Relaxed surfaces of ScNiB2 (Pnma)

Miller indices refer to the conventional cell with roughly a = 5.5 Å, b = 5.0 Å, c = 6.0 Å. A slab's termination, or an adsorbate's site, needn't be the most stable one. Unless it was free, the lattice is the bulk crystal's, which may come from another functional.

A (111) slab (32 B, 16 Ni and 16 Sc atoms), relaxed in r2SCAN:
64
Lattice="7.5551 0 0 3.3303 6.9089 0 0 0 26.87" pbc="T T F"
Sc 7.85 1.752 7.431
B 5.5 2.332 7.694
Ni 6.631 3.936 7.835
B 3.269 6.41 8.019
Ni 5.54 0.361 8.119
B 4.085 1.785 8.374
B 7.951 5.412 8.424
Sc 5.886 6.718 8.442
Sc 4.055 4.171 8.62
B 2.516 2.262 8.673
B 9.65 5.547 8.795
Ni 8.778 3.733 9.48
B 6.869 4.788 9.57
B 1.365 1.637 9.685
Ni 7.588 0.088 10.007
Sc 6.211 2.427 9.988
Ni 3.236 2.027 10.631
Sc 8.022 6.637 10.583
B 1.958 0.381 10.831
Ni 5.476 5.19 11.034
B 7.448 4.232 11.123
B 4.591 3.372 11.553
Sc 2.588 4.754 11.596
B 6.694 0.304 11.836
B 4.179 6.612 11.912
Sc 8.328 2.164 12.077
B 6.302 3.546 12.164
B 3.479 2.695 12.62
Ni 5.394 1.729 12.695
B 8.906 6.525 12.873
Sc 2.873 0.335 13.116
Ni 7.618 4.918 13.091
Sc 4.682 4.537 13.754
Ni 10.822 6.863 13.779
B 9.534 5.256 13.997
Ni 2.161 3.143 14.175
B 4.076 2.178 14.25
B 1.253 1.326 14.706
Sc 6.782 2.708 14.793
B 8.416 4.568 15.034
B 6.706 5.17 14.958
Sc 4.967 0.119 15.274
B 2.964 1.5 15.317
B 7.662 0.64 15.747
Ni 5.409 6.591 15.836
B 5.597 4.491 16.039
Ni 4.319 2.845 16.239
Sc 2.864 5.144 16.287
Sc 1.344 2.445 16.882
Ni 7.522 4.784 16.863
B 6.19 3.235 17.185
B 0.686 0.085 17.3
Ni 6.332 1.14 17.39
B 8.79 6.235 18.075
Sc 3.5 0.701 18.25
B 5.039 2.61 18.197
Sc 4.999 5.063 18.428
B 10.489 6.37 18.446
B 3.47 3.087 18.496
Ni 9.57 4.511 18.751
B 7.617 5.371 18.851
Ni 0.925 0.937 19.035
B 2.055 2.541 19.176
Sc 7.26 3.12 19.439

A (212) slab (48 B, 24 Ni and 24 Sc atoms), relaxed in r2SCAN:
96
Lattice="8.0982 0 0 3.9415 10.8178 0 0 0 25.7089" pbc="T T F"
Sc 6.423 9.294 7.474
B 6.951 5.441 7.802
Sc 5.169 3.722 7.922
B 4.168 8.253 7.857
Ni 5.245 6.526 7.957
B 7.241 7.06 8.093
B 8.483 8.177 8.061
Sc 6.796 0.891 8.177
B 3.481 5.33 8.16
B 4.161 9.791 8.327
Ni 4.114 0.832 8.409
Ni 7.642 3.695 8.408
B 8.586 9.766 8.403
B 3.35 6.929 8.456
Sc 9.263 5.925 8.592
Ni 10.42 8.756 8.662
Sc 2.489 3.151 9.225
Ni 1.342 0.344 9.457
B 8.351 2.164 9.554
B 7.167 10.216 9.588
B 4.654 2.108 9.744
B 11.548 10.118 9.879
Sc 5.244 8.282 10.016
Ni 7.858 8.28 10.035
B 3.208 0.973 10.226
B 8.424 3.712 10.238
Sc 6.686 5.486 10.174
Ni 3.989 5.575 10.163
B 4.647 3.62 10.427
B 7.616 0.859 10.503
Ni 6.523 2.669 10.568
Sc 9.319 10.686 10.729
Sc 10.576 7.77 11.118
Ni 9.463 5.035 11.41
B 8.361 6.801 11.423
B 3.257 4.089 11.474
B 4.645 6.71 11.742
Sc 1.233 2.114 11.815
Ni 3.933 2.14 11.804
B 7.64 3.932 11.851
Ni 3.907 10.176 11.948
B 8.359 8.365 12.046
Sc 6.658 10.181 12.011
B 3.254 5.644 12.139
B 4.647 8.268 12.35
B 7.631 5.501 12.463
Ni 6.542 7.298 12.464
Sc 5.386 4.514 12.652
Sc 6.654 1.652 13.057
B 4.408 0.665 13.246
Ni 9.439 9.686 13.245
B 3.236 8.716 13.359
B 0.687 0.522 13.569
Sc 9.323 6.803 13.698
B 7.622 8.619 13.663
Ni 3.975 6.808 13.761
B 4.4 2.234 13.858
Ni 8.107 4.026 13.905
Sc 2.708 4.052 13.894
B 11.337 10.274 13.967
B 8.783 2.077 14.235
Ni 2.576 1.131 14.299
B 7.62 10.183 14.286
Sc 5.405 9.214 14.591
Sc 6.662 6.298 14.98
Ni 5.517 3.497 15.141
B 4.424 5.307 15.206
B 7.393 2.546 15.282
Ni 8.05 0.592 15.546
Sc 5.353 0.68 15.534
B 3.616 2.454 15.471
B 8.832 5.193 15.483
Ni 8.123 8.704 15.674
Sc 10.738 8.702 15.693
B 4.433 6.866 15.829
B 7.386 4.058 15.965
B 8.815 6.768 16.121
B 3.688 4.003 16.155
Ni 2.6 5.823 16.252
Sc 1.452 3.015 16.483
Ni 5.562 8.228 17.047
Sc 2.777 0.242 17.117
Ni 4.398 2.471 17.301
Ni 7.926 5.335 17.299
B 7.395 7.219 17.306
B 4.533 10.055 17.252
B 3.722 7.193 17.382
B 0.46 0.837 17.549
Sc 5.244 5.275 17.532
B 7.498 8.807 17.648
B 8.74 9.924 17.616
Sc 6.871 2.444 17.787
Ni 10.736 10.458 17.752
B 5.089 0.726 17.907
B 3.715 8.731 17.851
Sc 9.558 7.69 18.235

A (101) slab (24 B, 12 Ni and 12 Sc atoms), relaxed in r2SCAN:
48
Lattice="5.016 0 0 0 8.0982 0 0 0 25.9037" pbc="T T F"
Sc 3.762 5.343 7.501
Sc 1.254 1.381 7.6
Ni 3.762 8.055 7.708
B 0.434 3.674 8.229
B 2.074 3.674 8.229
B 0.437 7.329 8.346
B 2.071 7.329 8.346
Ni 3.762 2.595 8.679
Ni 1.254 5.489 8.971
B 2.899 0.746 9.315
B 4.625 0.746 9.315
B 2.927 4.399 9.598
B 4.597 4.399 9.598
Sc 3.762 6.667 10.17
Sc 1.254 2.703 10.331
Ni 1.254 8.087 10.336
Sc 3.762 1.23 11.537
Ni 3.762 4.007 11.52
Sc 1.254 5.393 11.661
B 0.412 7.629 12.237
B 2.096 7.629 12.237
B 0.41 3.234 12.538
B 2.098 3.234 12.538
Ni 3.762 6.529 12.865
Ni 1.254 1.354 13.039
B 2.918 4.649 13.366
B 4.606 4.649 13.366
B 2.92 0.253 13.666
B 4.604 0.253 13.666
Sc 3.762 2.49 14.243
Ni 1.254 3.876 14.383
Sc 1.254 6.653 14.367
Sc 3.762 5.18 15.573
Ni 3.762 7.894 15.568
Sc 1.254 1.216 15.734
B 0.419 3.484 16.305
B 2.089 3.484 16.305
B 0.391 7.137 16.589
B 2.117 7.137 16.589
Ni 3.762 2.394 16.933
Ni 1.254 5.288 17.225
B 2.945 0.554 17.558
B 4.579 0.554 17.558
B 2.942 4.209 17.675
B 4.582 4.209 17.675
Ni 1.254 7.926 18.195
Sc 3.762 6.502 18.304
Sc 1.254 2.54 18.403

A (210) slab (40 B, 20 Ni and 20 Sc atoms), relaxed in r2SCAN:
80
Lattice="5.802 0 0 0 11.5135 0 0 0 26.605" pbc="T T F"
Sc 1.069 0.197 7.629
Sc 1.832 5.954 7.629
Ni 1.026 3.272 7.805
Ni 1.875 9.029 7.805
B 2.599 2.029 8.034
B 0.302 7.786 8.034
B 5.546 4.723 8.088
B 3.157 10.48 8.088
B 3.233 0.561 8.505
B 5.47 6.318 8.505
B 2.722 3.532 8.762
B 0.178 9.289 8.762
Sc 4.818 2.441 8.948
Sc 3.885 8.197 8.948
Ni 3.935 5.156 9.335
Ni 4.768 10.913 9.335
Ni 1.876 1.922 10.018
Ni 1.025 7.678 10.018
Sc 0.989 4.682 10.165
Sc 1.912 10.438 10.165
B 0.208 0.726 10.359
B 2.693 6.483 10.359
B 3.159 3.528 10.491
B 5.543 9.285 10.491
B 0.193 2.194 11.194
B 2.708 7.951 11.194
B 3.138 5.008 11.316
B 5.565 10.765 11.316
Sc 3.86 1.043 11.516
Sc 4.843 6.8 11.516
Ni 4.8 3.795 11.784
Ni 3.903 9.551 11.784
Ni 1.02 0.582 12.357
Ni 1.881 6.339 12.357
Sc 1.935 3.308 12.612
Sc 0.966 9.065 12.612
B 0.231 5.112 12.844
B 2.669 10.869 12.844
B 5.566 2.156 12.947
B 3.137 7.913 12.947
B 2.665 0.828 13.658
B 0.236 6.585 13.658
B 5.57 3.629 13.761
B 3.132 9.386 13.761
Sc 3.867 5.433 13.993
Sc 4.836 11.19 13.993
Ni 3.921 2.402 14.248
Ni 4.782 8.159 14.248
Ni 1.002 4.947 14.821
Ni 1.899 10.703 14.821
Sc 0.959 1.942 15.089
Sc 1.942 7.698 15.089
B 2.664 3.733 15.289
B 0.237 9.49 15.289
B 3.094 0.79 15.411
B 5.609 6.547 15.411
B 2.643 5.213 16.114
B 0.258 10.97 16.114
B 3.109 2.258 16.246
B 5.593 8.015 16.246
Sc 4.813 4.06 16.44
Sc 3.89 9.816 16.44
Ni 4.777 1.063 16.587
Ni 3.926 6.819 16.587
Ni 1.867 3.585 17.27
Ni 1.034 9.342 17.27
Sc 1.917 0.544 17.657
Sc 0.984 6.301 17.657
B 3.079 5.209 17.843
B 5.623 10.966 17.843
B 0.332 2.423 18.1
B 2.569 8.18 18.1
B 0.256 4.018 18.517
B 2.645 9.775 18.517
B 5.5 0.955 18.571
B 3.203 6.712 18.571
Ni 4.776 5.469 18.8
Ni 3.927 11.226 18.8
Sc 3.97 2.787 18.976
Sc 4.733 8.544 18.976

A (113) slab (56 B, 28 Ni and 28 Sc atoms), relaxed in r2SCAN:
112
Lattice="7.5551 0 0 2.4357 12.6606 0 0 0 26.5865" pbc="T T F"
B 3.794 4.519 7.494
B 4.64 5.848 7.476
Sc 2.155 6.194 7.698
Sc 7.389 8.412 7.698
B 3.807 9.645 7.996
B 6.648 10.729 7.973
Ni 4.529 7.768 8.104
B 2.681 3.647 8.243
B 5.463 9.624 8.244
Ni 6.404 6.033 8.278
B 2.572 8.589 8.3
Ni 7.662 1.123 8.446
Sc 4.523 0.366 8.546
Sc 9.23 10.897 8.545
Ni 4.685 11.443 8.551
B 1.558 2.52 8.692
B 2.002 0.824 9.128
Sc 6.263 3.084 9.219
B 7.991 6.398 9.523
B 3.146 7.412 9.566
Ni 1.246 4.398 9.737
Sc 4.163 5.149 9.725
B 3.275 12.38 9.734
B 6.631 0.284 9.842
Ni 3.27 2.346 9.839
Ni 8.813 8.292 9.982
Ni 6.693 10.304 10.02
B 6.859 5.273 10.118
B 2.074 6.278 10.149
Sc 5.933 7.591 10.319
Sc 3.749 9.705 10.411
B 7.992 11.838 10.489
B 8.625 10.181 10.877
Sc 0.783 1.761 11.089
Sc 5.316 12.336 11.116
B 4.636 3.054 11.233
B 7.45 4.007 11.237
Ni 5.407 1.068 11.393
B 7.512 9.056 11.485
Ni 2.346 11.707 11.493
Ni 3.367 7.033 11.664
B 5.794 9.612 11.731
B 6.326 2.887 11.795
Ni 5.604 4.868 11.814
B 3.522 1.939 11.861
Sc 8.023 6.327 12.007
Sc 2.569 4.192 12.054
B 4.688 8.496 12.288
B 5.3 6.815 12.613
Sc 7.425 11.113 12.838
Sc 1.93 9.005 12.874
B 4.101 0.696 13.021
B 3.69 12.393 12.986
B 4.183 5.698 13.185
Ni 6.619 8.328 13.242
Ni 4.496 10.421 13.185
Ni 7.597 3.658 13.344
Ni 2.165 1.565 13.402
B 2.477 6.287 13.401
B 2.56 11.29 13.566
B 5.406 12.254 13.6
Sc 6.791 0.872 13.748
Sc 4.73 2.981 13.713
B 1.361 5.17 13.973
B 1.973 3.489 14.299
Sc 4.092 7.793 14.532
Sc 6.193 5.658 14.579
B 3.138 10.047 14.726
Ni 8.612 7.117 14.773
B 7.89 9.098 14.792
B 0.866 2.374 14.856
Ni 3.293 4.953 14.922
Ni 4.315 0.279 15.094
B 6.704 2.93 15.102
Ni 8.809 10.918 15.194
B 6.765 7.978 15.35
B 2.025 8.932 15.353
Sc 5.878 10.225 15.497
Sc 3.78 12.311 15.47
B 5.591 1.805 15.71
B 6.223 0.147 16.098
Sc 2.911 2.28 16.175
Sc 8.283 4.395 16.267
B 4.587 5.708 16.437
B 7.356 6.712 16.469
Ni 7.523 1.682 16.566
Ni 5.403 3.693 16.605
Ni 3.39 9.64 16.748
B 7.585 11.701 16.744
Ni 5.415 7.588 16.849
Sc 2.497 6.837 16.861
B 5.821 12.266 16.852
B 3.514 4.574 17.02
B 6.225 5.587 17.063
Sc 7.953 8.901 17.368
B 4.658 11.161 17.459
B 5.103 9.466 17.895
Ni 1.975 0.542 18.036
Sc 4.986 1.088 18.041
Sc 9.692 11.62 18.04
Ni 6.554 10.862 18.141
B 1.198 2.361 18.343
B 4.088 3.396 18.286
Ni 7.811 5.953 18.308
B 3.98 8.339 18.344
Ni 2.132 4.218 18.483
B 7.567 1.257 18.613
B 2.854 2.34 18.59
Sc 6.827 3.573 18.889
Sc 4.505 5.792 18.889
B 2.02 6.138 19.111
B 2.867 7.466 19.092

A (311) slab (56 B, 28 Ni and 28 Sc atoms), relaxed in r2SCAN:
112
Lattice="7.6696 0 0 -2.172 12.7085 0 0 0 27.1646" pbc="T T F"
Sc 2.616 10.111 7.672
B 4.257 6.571 8.18
Ni 4.843 8.506 8.239
B 2.81 12.625 8.161
Sc 2.137 5.473 8.414
Sc 6.602 6.199 8.447
B 5.65 3.839 8.549
B 3.065 7.659 8.509
B 3.977 1.083 8.563
B 4.91 10.404 8.692
Ni -0.11 3.543 8.821
B 4.523 5.033 8.764
Ni 1.153 8.148 8.793
B 4.01 11.762 8.803
Sc 1.598 1.109 9.019
Ni 3.826 3.122 9.217
Sc 6.128 1.538 9.444
B 1.758 3.43 9.64
B 1.014 10.017 9.712
Ni 1.654 11.981 9.685
Sc -1.153 9.014 10.055
B 0.718 4.626 10.236
B 2.317 7.297 10.199
Ni 5.555 11.699 10.199
B 3.715 1.303 10.262
Ni 4.332 6.825 10.286
B -0.093 11.144 10.269
Sc 3.399 9.532 10.355
B 2.599 2.434 10.819
Ni 0.471 6.561 10.847
B 1.219 8.511 10.765
Sc 5.971 4.422 10.859
B 7.535 0.738 11.339
Ni 0.58 2.742 11.303
Sc 2.879 4.863 11.289
B 6.146 6.845 11.292
B -0.987 10.799 11.791
Sc 3.18 12.382 11.771
Sc 2.241 0.306 11.92
B 6.444 1.883 11.919
Ni 4.415 2.406 11.928
B 5.05 7.978 11.868
Ni 1.056 10.26 11.895
B 0.489 4.744 11.999
B 5.576 11.944 12.333
B -0.623 5.878 12.549
Ni 4.882 9.958 12.538
Sc 2.659 7.76 12.57
Ni 5.006 6.141 12.984
Sc -0.45 8.3 12.975
B 2.859 10.242 12.965
B 4.295 4.151 13.108
Ni -0.069 0.992 13.477
B 5.575 1.505 13.465
Sc 2.105 3.085 13.525
B 1.757 11.391 13.516
Sc 6.674 3.713 13.64
B 4.849 8.116 13.649
B 3.203 5.293 13.7
Ni 1.178 5.806 13.687
B 4.484 2.647 14.056
Ni 3.772 0.657 14.181
B 3.748 9.265 14.2
Sc -0.613 11.206 14.19
B 1.732 0.92 14.615
Ni 1.724 9.548 14.626
Sc 3.947 11.746 14.594
B 1.03 7.562 14.832
B 0.62 2.054 15.165
Ni 4.363 4.392 15.236
B 2.334 4.915 15.246
Sc 6.537 6.492 15.245
Ni 5.55 9.246 15.27
B 1.556 11.528 15.297
Sc 3.426 7.124 15.394
B -0.076 8.708 15.374
B 1.243 6.059 15.825
Sc 5.899 1.935 15.875
Ni 0.529 4.056 15.862
B 0.46 12.662 15.873
Ni 0.638 0.237 16.318
Sc 2.807 2.376 16.306
B 6.179 4.364 16.345
B 5.387 10.995 16.399
Sc 3.207 9.975 16.81
B 0.391 2.172 16.928
B 5.064 5.495 16.902
B -0.971 8.362 16.895
Ni 2.275 12.682 16.878
Ni 1.051 7.808 16.966
B 4.289 12.209 16.965
Sc 0.089 10.492 17.109
B 7.02 3.368 17.525
Ni 4.952 7.526 17.48
B 5.592 9.49 17.453
Sc 2.65 5.26 17.72
Ni 4.953 3.676 17.947
Sc -0.489 5.689 18.146
Ni 1.219 3.255 18.344
B 4.255 1.765 18.401
B 2.596 7.744 18.362
Ni 5.454 11.358 18.371
B 1.696 9.102 18.473
B 3.129 2.959 18.615
B 4.801 5.715 18.602
Sc 2.176 0.598 18.717
B 3.542 11.847 18.655
Sc 6.642 1.325 18.751
Ni 1.763 11 18.926
B 4.521 0.227 18.985
B 3.796 6.881 19.004
Sc 3.99 9.396 19.493

A (211) slab (40 B, 20 Ni and 20 Sc atoms), relaxed in r2SCAN with the first 30 atoms held:
80
Lattice="7.6696 0 0 1.1086 9.4611 0 0 0 26.0832" pbc="T T F"
B 8.127 8.013 11.075
B 3.931 1.778 11.55
B 7.026 9.034 11.836
Ni 7.609 4.034 11.982
B 5.587 4.564 12.029
B 4.293 7.249 12.101
Sc 1.556 1.496 12.179
Sc 2.11 6.107 12.339
Ni 5.004 9.232 12.33
Ni 3.775 3.603 12.561
Sc 6.668 6.728 12.552
Sc 6.114 1.878 12.712
B 4.486 5.586 12.79
B 3.192 8.271 12.862
Ni 1.169 8.801 12.909
B 1.752 3.8 13.055
B 3.738 1.596 13.341
B 0.651 4.822 13.816
B 2.637 2.617 14.101
Ni 4.329 7.077 14.248
B 2.306 7.608 14.295
B 7.573 0.832 14.367
Sc 5.945 4.539 14.445
Ni 0.615 2.815 14.596
Sc 6.499 9.151 14.605
Sc 2.279 0.31 14.818
Ni 8.164 6.646 14.827
Sc 2.833 4.922 14.978
B 6.472 1.853 15.127
B 1.205 8.629 15.056
B 5.643 7.713 7.579
B 3.196 1.103 7.68
Sc 1.544 4.825 7.673
Sc 2.185 9.4 7.73
Ni 7.541 7.309 7.773
Sc 5.527 0.626 7.892
Sc 5.983 5.245 8.038
B 4.559 8.929 7.982
Ni 3.801 3.025 8.052
B 1.987 2.108 8.172
Ni 3.845 7.002 8.275
Ni 7.751 2.669 8.497
B 1.767 7.142 8.549
B 3.74 4.907 8.807
B 8.37 8.222 9.313
B 2.629 5.94 9.54
B 1.187 1.46 9.741
Ni 3.207 0.946 9.788
B 7.522 4.208 9.763
Sc 5.954 7.888 9.923
Sc 5.378 3.056 10.04
Ni 8.254 6.169 10.057
Ni 7.025 0.568 10.28
Sc 2.287 3.635 10.294
Sc 2.851 8.298 10.445
B 7.771 2.523 10.534
B 6.454 5.217 10.566
Ni 4.432 5.753 10.66
B 5.018 0.75 10.786
Ni 4.428 2.41 15.11
B 6.16 6.854 15.334
B 8.071 4.6 15.57
B 5.06 7.886 16.069
B 7.01 5.673 16.343
Ni 7.531 0.616 16.461
B 5.626 1.304 16.573
Ni 4.934 5.909 16.778
Sc 2.618 7.524 16.81
Ni 3.865 0.392 16.924
B 4.23 3.949 16.943
Ni 1.226 5.481 17.126
B 4.497 2.318 17.178
Sc 6.648 3.395 17.213
Sc 2.142 2.816 17.254
Sc 7.154 7.882 17.344
B 3.134 5.124 17.352
B 4.784 7.954 17.737
B 1.317 0.392 17.9
B 0.317 1.637 18.043
B 3.712 9.007 18.235

A (302) slab (56 B, 28 Ni and 28 Sc atoms), relaxed in r2SCAN:
112
Lattice="5.016 0 0 0 20.7519 0 0 0 26.6446" pbc="T T F"
Sc 3.762 2.59 7.506
B 0.452 0.828 7.923
B 2.056 0.828 7.923
Ni 3.762 5.211 8.214
Ni 3.762 20.383 8.322
Sc 1.254 6.61 8.379
B 2.95 18.473 8.375
B 4.574 18.473 8.375
B 0.432 4.38 8.732
B 2.076 4.38 8.732
Sc 3.762 16.211 8.7
Ni 1.254 2.48 8.964
Sc 3.762 10.514 9.113
Ni 1.254 17.506 9.238
B 2.927 1.259 9.354
B 4.597 1.259 9.354
B 0.434 8.686 9.484
B 2.074 8.686 9.484
Sc 1.254 20.006 9.49
Ni 3.762 7.546 9.702
Ni 3.762 13.174 9.777
Sc 1.254 14.347 9.881
B 2.898 5.62 9.953
B 4.626 5.62 9.953
Sc 3.762 3.321 10.357
B 0.422 12.183 10.377
B 2.086 12.183 10.377
Ni 1.254 10.285 10.588
Sc 3.762 18.426 10.65
Ni 1.254 4.649 10.807
B 0.414 16.531 10.867
B 2.094 16.531 10.867
B 2.929 9.098 10.973
B 4.595 9.098 10.973
Ni 3.762 0.423 11.106
Sc 1.254 7.297 11.345
Ni 3.762 15.358 11.313
Sc 1.254 1.686 11.494
B 2.9 13.422 11.56
B 4.624 13.422 11.56
B 0.417 20.151 11.908
B 2.091 20.151 11.908
Sc 3.762 11.167 12.01
Ni 1.254 18.202 11.979
Sc 3.762 5.6 12.238
B 2.917 16.986 12.44
B 4.607 16.986 12.44
B 0.413 3.774 12.549
B 2.095 3.774 12.549
Ni 1.254 12.525 12.456
Ni 3.762 8.298 12.774
Sc 1.254 15.197 12.8
Ni 3.762 2.554 12.941
B 2.916 0.606 13.033
B 4.609 0.606 13.033
Sc 1.254 9.623 13.186
Sc 3.762 19.071 13.459
B 0.408 7.337 13.612
B 2.101 7.337 13.612
Ni 1.254 5.389 13.704
Sc 3.762 13.498 13.845
Ni 1.254 20.396 13.87
B 2.921 4.169 14.095
B 4.603 4.169 14.095
B 0.409 11.709 14.205
B 2.099 11.709 14.205
Ni 3.762 16.17 14.189
Sc 1.254 2.343 14.406
Sc 1.254 17.527 14.635
B 2.925 8.544 14.737
B 4.599 8.544 14.737
Ni 3.762 10.493 14.666
B 0.392 15.272 15.085
B 2.116 15.272 15.085
Sc 3.762 6.257 15.151
Sc 3.762 0.646 15.3
Ni 1.254 13.337 15.332
Ni 1.254 7.52 15.539
B 0.421 19.596 15.671
B 2.087 19.596 15.671
Ni 3.762 3.293 15.838
B 2.922 12.164 15.777
B 4.602 12.164 15.777
Sc 1.254 10.268 15.995
Ni 3.762 18.409 16.056
Sc 1.254 4.621 16.287
B 2.93 16.512 16.268
B 4.594 16.512 16.268
B 0.39 2.322 16.692
B 2.118 2.322 16.692
Sc 3.762 14.348 16.764
Ni 1.254 0.396 16.943
Ni 1.254 15.521 16.868
Sc 3.762 8.689 17.155
B 2.942 20.008 17.161
B 4.582 20.008 17.161
B 0.419 6.683 17.291
B 2.089 6.683 17.291
Ni 3.762 11.188 17.406
Sc 1.254 18.181 17.531
Ni 3.762 5.463 17.681
B 2.94 3.563 17.913
B 4.584 3.563 17.913
Sc 1.254 12.484 17.944
Sc 3.762 1.333 18.266
Ni 1.254 8.311 18.323
B 0.442 10.222 18.27
B 2.066 10.222 18.27
Ni 1.254 2.732 18.431
B 2.96 7.115 18.722
B 4.564 7.115 18.722
Sc 1.254 5.353 19.138

A (112) slab (40 B, 20 Ni and 20 Sc atoms), relaxed in r2SCAN with the first 26 atoms held:
80
Lattice="7.5551 0 0 -0.8946 9.4838 0 0 0 25.9301" pbc="T T F"
Ni 6.614 8.804 11.041
B 4.182 6.215 11.484
B 2.479 6.819 11.596
Ni 0.046 4.229 12.04
B 4.082 1.265 12.224
B 1.261 0.313 12.381
B 1.361 5.823 12.366
Ni 2.159 2.2 12.481
Sc 4.685 3.644 12.532
Sc 4.088 8.491 12.452
Sc 6.201 6.422 12.843
Sc 6.797 1.576 12.924
Ni 1.172 7.866 12.894
B 2.964 0.269 12.994
B 1.969 4.243 13.009
B -0.751 8.801 13.151
Ni 3.284 5.837 13.336
B 0.852 3.248 13.779
B 6.703 3.851 13.891
Ni 4.271 1.262 14.334
B -0.143 7.782 14.518
B 5.586 2.856 14.661
Sc 0.758 5.523 14.746
B 4.591 6.83 14.676
Sc 1.354 0.677 14.827
Ni 5.489 8.716 14.776
Ni 0.196 0.926 7.664
B 3.325 7.203 7.723
Sc 3.984 4.832 7.817
Sc 4.555 0.119 7.878
B 1.618 2.355 7.863
B 0.461 6.163 7.941
B 2.115 6.164 8.142
Ni 1.37 8.03 8.17
Sc 6.28 2.834 8.255
Sc 5.899 7.496 8.272
B 2.071 0.698 8.365
Ni 1.184 4.294 8.403
B 6.789 5.217 8.482
Ni 3.331 2.272 8.833
B -0.024 9.207 9.149
B 6.666 0.287 9.167
Ni 3.38 7.185 9.797
B -0.167 4.23 9.915
B 4.701 8.791 10.016
B 4.606 3.288 10.073
Ni 5.458 5.183 10.127
Sc 0.786 1.961 10.22
Sc 0.423 6.665 10.298
Ni 5.386 1.331 10.55
Sc 2.007 9.386 10.532
Sc 2.569 4.541 10.601
B 6.29 3.231 10.687
B 5.299 7.218 10.69
B 3.509 2.288 10.892
Sc 2.893 3.407 15.071
Ni 5.422 4.887 15.244
Sc 2.559 8.098 15.179
B 6.206 1.272 15.325
B 6.271 6.785 15.28
B 3.482 5.832 15.472
Ni -0.045 2.877 15.565
B 5.161 0.281 16.159
B 3.388 0.882 16.152
Ni 0.04 7.839 16.517
B 4.062 4.791 16.843
B 1.342 9.393 16.953
Sc 4.986 2.513 17.069
Ni 2.108 5.7 17.062
Ni 1.997 1.98 17.222
B 1.209 3.814 17.242
Sc 4.62 7.188 17.214
B 2.872 3.839 17.425
Sc 7.225 0.379 17.548
B 0.034 2.74 17.644
Sc 6.755 5.003 17.674
B 1.872 7.822 17.663
Ni 3.206 9.293 17.706
B 0.753 6.726 18.132
B 6.769 7.221 18.27

A (011) slab (24 B, 12 Ni and 12 Sc atoms), relaxed in r2SCAN:
48
Lattice="5.6497 0 0 0 7.6696 0 0 0 25.6584" pbc="T T F"
Sc 2.946 1.785 7.517
Sc 5.528 5.62 7.517
B 4.981 3.368 7.668
B 3.493 7.203 7.668
B 4.972 2.096 8.7
B 3.502 5.931 8.7
Ni 0.99 3.269 8.883
Ni 1.835 7.104 8.883
B 0.799 1.212 9.151
B 2.026 5.047 9.151
Ni 4.611 0.141 9.336
Ni 3.863 3.976 9.336
B 0.726 0.136 10.477
B 2.099 3.971 10.477
Sc 2.727 1.564 10.599
Sc 0.097 5.399 10.599
Sc 5.567 2.297 11.232
Sc 2.907 6.132 11.232
B 3.6 3.745 11.392
B 4.874 7.58 11.392
Ni 1.778 3.77 12.554
Ni 1.047 7.605 12.554
B 3.596 2.642 12.657
B 4.878 6.476 12.657
B 2.053 1.748 13.001
B 0.772 5.582 13.001
Ni 3.872 0.619 13.104
Ni 4.603 4.454 13.104
B 2.049 0.644 14.267
B 0.776 4.479 14.267
Sc 0.082 2.092 14.426
Sc 2.742 5.927 14.426
Sc 2.922 2.825 15.06
Sc 5.552 6.66 15.06
B 3.55 0.418 15.181
B 4.924 4.253 15.181
Ni 1.786 0.414 16.322
Ni 1.038 4.248 16.322
B 4.851 3.177 16.507
B 3.623 7.012 16.507
Ni 4.659 1.12 16.776
Ni 3.815 4.955 16.776
B 0.677 2.293 16.958
B 2.147 6.128 16.958
B 0.668 1.021 17.99
B 2.156 4.856 17.99
Sc 2.703 2.604 18.141
Sc 0.121 6.439 18.141
